Relaxed surfaces of SnCaRb2O4 (Pbcm)

Miller indices refer to the conventional cell with roughly a = 6.8 Å, b = 5.8 Å, c = 12.8 Å. A slab's termination, or an adsorbate's site, needn't be the most stable one. Unless it was free, the lattice is the bulk crystal's, which may come from another functional.

A (001) slab (4 Ca, 16 O, 8 Rb and 4 Sn atoms), relaxed in r2SCAN+rVV10:
32
Lattice="5.7709 0 0 0 6.7876 0 0 0 28.7123" pbc="T T F"
Rb 5.178 0.436 8.179
Rb 2.538 2.868 8.258
O 0.61 2.27 9.911
O 3.3 0.72 10.046
O 3.509 4.437 10.009
O 0.401 6.063 10.138
Sn 1.456 0.821 11.144
Ca 1.42 4.235 11.118
Ca 4.359 2.563 11.163
Sn 4.321 5.922 11.178
O 2.489 6.072 12.247
O 5.368 0.708 12.256
O 2.257 2.348 12.297
O 5.16 4.419 12.357
Rb 0.38 2.566 14.349
Rb 3.414 0.829 14.351
Rb 3.265 4.221 14.363
Rb 0.528 5.958 14.361
O 2.275 2.369 16.355
O 5.142 4.439 16.415
O 5.374 0.715 16.465
O 2.483 6.079 16.456
Sn 1.436 0.866 17.534
Ca 1.473 4.224 17.549
Ca 4.305 2.552 17.594
Sn 4.342 5.967 17.568
O 3.287 0.725 18.574
O 0.623 2.35 18.703
O 0.415 6.067 18.666
O 3.495 4.518 18.801
Rb 5.423 3.92 20.454
Rb 2.293 6.351 20.533

A (100) slab (8 Ca, 32 O, 16 Rb and 8 Sn atoms), relaxed in r2SCAN+rVV10:
64
Lattice="5.7709 0 0 0 12.8123 0 0 0 28.0549" pbc="T T F"
Rb 4.679 3.203 7.222
Rb 3.977 9.609 7.222
O 2.971 1.08 7.877
O 2.971 5.326 7.877
O 5.685 7.486 7.877
O 5.685 11.733 7.877
Sn 1.443 0 8.421
Sn 1.443 6.406 8.421
Ca 4.328 0 9.729
O 0.503 1.23 9.7
Rb 2.428 3.203 9.677
O 0.503 5.176 9.7
Ca 4.328 6.406 9.729
O 2.382 7.636 9.7
Rb 0.458 9.609 9.677
O 2.382 11.582 9.7
Rb 5.328 3.203 11.425
Rb 3.328 9.609 11.425
Ca 1.443 0 11.575
O 3.481 1.15 11.644
O 3.481 5.256 11.644
Ca 1.443 6.406 11.575
O 5.176 7.556 11.644
O 5.176 11.662 11.644
Sn 4.328 0 13.15
Sn 4.328 6.406 13.15
Rb 2.337 3.203 13.165
Rb 0.548 9.609 13.165
O 0.391 1.096 13.349
O 0.391 5.31 13.349
O 2.494 7.502 13.349
O 2.494 11.716 13.349
O 3.277 1.096 14.705
O 3.277 5.31 14.705
O 5.38 7.502 14.705
O 5.38 11.716 14.705
Sn 1.443 0 14.905
Rb 5.223 3.203 14.89
Sn 1.443 6.406 14.905
Rb 3.434 9.609 14.89
O 0.595 1.15 16.411
O 0.595 5.256 16.411
O 2.29 7.556 16.411
O 2.29 11.662 16.411
Ca 4.328 0 16.48
Ca 4.328 6.406 16.48
Rb 2.442 3.203 16.63
Rb 0.443 9.609 16.63
Ca 1.443 0 18.326
Ca 1.443 6.406 18.326
O 3.389 1.23 18.355
Rb 5.313 3.203 18.378
O 3.389 5.176 18.355
O 5.268 7.636 18.355
Rb 3.343 9.609 18.378
O 5.268 11.582 18.355
Sn 4.328 0 19.634
Sn 4.328 6.406 19.634
O 0.086 1.08 20.178
O 0.086 5.326 20.178
O 2.8 7.486 20.178
O 2.8 11.733 20.178
Rb 1.794 3.203 20.833
Rb 1.092 9.609 20.833

A (011) slab (8 Ca, 32 O, 16 Rb and 8 Sn atoms), relaxed in r2SCAN+rVV10:
64
Lattice="6.7876 0 0 0 14.052 0 0 0 26.5868" pbc="T T F"
O 6.201 2.208 8.212
O 2.321 0.858 8.318
Rb 2.547 12.331 8.433
Rb 5.962 12.568 8.521
O 0.624 10.103 8.896
O 4.423 10.266 9.186
Ca 4.231 1.66 9.274
Rb 6.006 5.085 9.277
Sn 0.875 1.684 9.426
Ca 2.54 8.92 9.44
Rb 2.565 5.428 9.478
O 4.462 7.456 9.579
Sn 5.919 8.918 9.561
O 0.676 7.397 9.878
O 2.365 2.712 10.432
O 0.666 14.038 10.611
O 4.459 13.922 10.677
O 6.065 2.342 10.907
Rb 0.83 11.422 11.477
O 6.07 9.052 11.608
O 2.346 9.031 11.711
Rb 4.207 11.392 11.662
Ca 2.576 0.563 11.935
Sn 5.914 0.595 12.006
Sn 0.85 7.608 12.002
Ca 4.224 7.624 12.011
Rb 4.244 3.968 12.247
O 2.375 6.222 12.204
Rb 0.842 3.914 12.406
O 6.073 6.218 12.461
O 4.378 1.286 13.232
O 6.052 12.91 13.224
O 0.735 1.142 13.363
O 2.409 12.766 13.355
O 0.715 7.834 14.125
Rb 5.946 10.138 14.18
Rb 2.543 10.084 14.34
O 4.413 7.83 14.383
Ca 2.564 6.427 14.576
Sn 5.938 6.444 14.584
Sn 0.874 13.457 14.58
Ca 4.212 13.489 14.651
Rb 2.581 2.66 14.925
O 4.442 5.021 14.875
O 0.718 5 14.978
Rb 5.957 2.63 15.11
O 0.722 11.71 15.68
O 2.329 0.13 15.909
O 6.121 0.014 15.976
O 4.423 11.34 16.155
O 6.112 6.655 16.709
Sn 0.868 5.134 17.025
O 2.325 6.596 17.007
Ca 4.247 5.132 17.147
Rb 4.223 8.624 17.109
Sn 5.913 12.368 17.161
Rb 0.782 8.967 17.309
Ca 2.556 12.392 17.313
O 2.364 3.786 17.401
O 6.163 3.949 17.691
Rb 0.826 1.484 18.066
Rb 4.241 1.721 18.154
O 4.467 13.194 18.269
O 0.587 11.844 18.375

A (110) slab (12 Ca, 48 O, 24 Rb and 12 Sn atoms), relaxed in r2SCAN+rVV10:
96
Lattice="8.9093 0 0 0 12.8123 0 0 0 29.3431" pbc="T T F"
Rb 3.075 3.203 7.56
O 4.522 1.071 8.413
O 4.522 5.335 8.413
Rb 8.766 3.203 8.801
Ca 6.526 6.481 8.83
Rb 1.374 9.609 8.795
Ca 6.526 12.738 8.83
O 8.465 7.587 9.267
O 8.465 11.632 9.267
O 1.652 1.181 9.541
O 1.652 5.225 9.541
Sn 3.475 0.232 9.918
Sn 3.475 6.174 9.918
Rb 5.499 3.203 9.99
O 5.055 7.515 10.128
O 5.055 11.704 10.128
Rb 7.046 9.609 10.314
O 7.51 1.23 10.392
O 7.51 5.176 10.392
Sn 0.289 0.018 10.736
Sn 0.289 6.389 10.736
O 2.164 7.464 10.941
O 2.164 11.754 10.941
Rb 2.162 3.203 11.296
O 4.1 1.265 11.534
O 4.1 5.141 11.534
Rb 3.979 9.609 11.45
Ca 6.035 0.016 12.009
Ca 6.035 6.39 12.009
Rb 7.934 3.203 12.342
O 8.095 7.457 12.284
O 8.095 11.762 12.284
Rb 0.913 9.609 12.406
O 0.793 1.082 12.584
O 0.793 5.324 12.584
Ca 2.875 0 13.077
Ca 2.875 6.406 13.077
Rb 4.872 3.203 13.408
O 4.835 7.562 13.644
Rb 6.723 9.609 13.644
O 4.835 11.657 13.644
O 6.772 1.103 13.941
O 6.772 5.303 13.941
Sn 8.624 6.41 14.081
Sn 8.624 12.809 14.081
O 1.393 7.591 14.411
O 1.393 11.627 14.411
Rb 1.727 3.203 14.489
O 3.778 1.185 14.932
O 3.778 5.221 14.932
Rb 3.445 9.609 14.854
Sn 5.457 0.004 15.262
Sn 5.457 6.403 15.262
O 7.309 7.509 15.402
O 7.309 11.709 15.402
O 0.336 1.155 15.699
Rb 7.357 3.203 15.699
O 0.336 5.251 15.699
Rb 0.299 9.609 15.935
Ca 2.296 0 16.266
Ca 2.296 6.406 16.266
O 4.378 7.488 16.76
O 4.378 11.73 16.76
Rb 4.258 3.203 16.938
Rb 6.146 9.609 17.001
O 5.985 1.051 17.059
O 5.985 5.355 17.059
Ca 8.045 6.422 17.334
Ca 8.045 12.796 17.334
O 1.071 7.672 17.809
O 1.071 11.547 17.809
Rb 1.192 3.203 17.893
Rb 3.009 9.609 18.047
O 3.008 1.058 18.402
O 3.008 5.348 18.402
Sn 4.883 6.424 18.607
Sn 4.883 12.795 18.607
Rb 7.034 3.203 19.03
O 6.571 7.636 18.952
O 6.571 11.582 18.952
O 0.116 1.109 19.215
O 0.116 5.297 19.215
Sn 1.696 6.638 19.425
Rb 8.581 9.609 19.353
Sn 1.696 12.581 19.425
O 3.519 7.587 19.802
O 3.519 11.632 19.802
O 5.616 1.18 20.076
O 5.616 5.226 20.076
Ca 7.555 0.075 20.513
Rb 3.797 3.203 20.548
Ca 7.555 6.332 20.513
Rb 5.314 9.609 20.542
O 0.649 7.477 20.93
O 0.649 11.741 20.93
Rb 2.096 9.609 21.783

A (001) slab (8 Ca, 32 O, 16 Rb and 8 Sn atoms), relaxed in r2SCAN+rVV10 with the first 36 atoms held:
64
Lattice="5.7709 0 0 0 6.7876 0 0 0 41.5246" pbc="T T F"
Rb 3.416 0.82 14.356
Rb 0.378 2.568 14.356
Rb 3.263 4.22 14.356
Rb 0.531 5.968 14.356
O 2.268 2.352 16.379
O 5.153 4.436 16.379
O 5.37 0.71 16.471
O 2.485 6.077 16.471
Sn 1.443 0.848 17.559
Ca 4.328 2.563 17.559
Ca 1.443 4.225 17.559
Sn 4.328 5.939 17.559
O 3.286 0.71 18.648
O 0.401 6.077 18.648
O 0.617 2.352 18.739
O 3.503 4.436 18.739
Rb 5.24 0.82 20.762
Rb 2.508 2.568 20.762
Rb 5.393 4.22 20.762
Rb 2.355 5.968 20.762
O 0.617 2.352 22.785
O 3.503 4.436 22.785
O 3.286 0.71 22.877
O 0.401 6.077 22.877
Sn 1.443 0.848 23.965
Ca 4.328 2.563 23.965
Ca 1.443 4.225 23.965
Sn 4.328 5.939 23.965
O 5.37 0.71 25.054
O 2.268 2.352 25.145
O 5.153 4.436 25.145
O 2.485 6.077 25.054
Rb 3.416 0.82 27.168
Rb 0.378 2.568 27.168
Rb 3.263 4.22 27.168
Rb 0.531 5.968 27.168
Rb 5.178 0.436 8.179
Rb 2.538 2.868 8.258
O 0.611 2.27 9.911
O 3.301 0.72 10.046
O 3.509 4.437 10.009
O 0.402 6.063 10.138
Sn 1.457 0.821 11.144
Ca 1.42 4.235 11.118
Ca 4.359 2.563 11.163
Sn 4.322 5.922 11.178
O 2.489 6.072 12.247
O 5.368 0.708 12.256
O 2.257 2.348 12.297
O 5.161 4.419 12.357
O 2.275 2.369 29.168
O 5.143 4.439 29.228
O 5.375 0.715 29.278
O 2.483 6.079 29.268
Sn 1.436 0.866 30.347
Ca 4.306 2.552 30.406
Ca 1.474 4.224 30.362
Sn 4.342 5.967 30.38
O 3.287 0.725 31.386
O 0.624 2.35 31.516
O 0.415 6.067 31.479
O 3.496 4.518 31.613
Rb 5.424 3.92 33.267
Rb 2.293 6.351 33.346
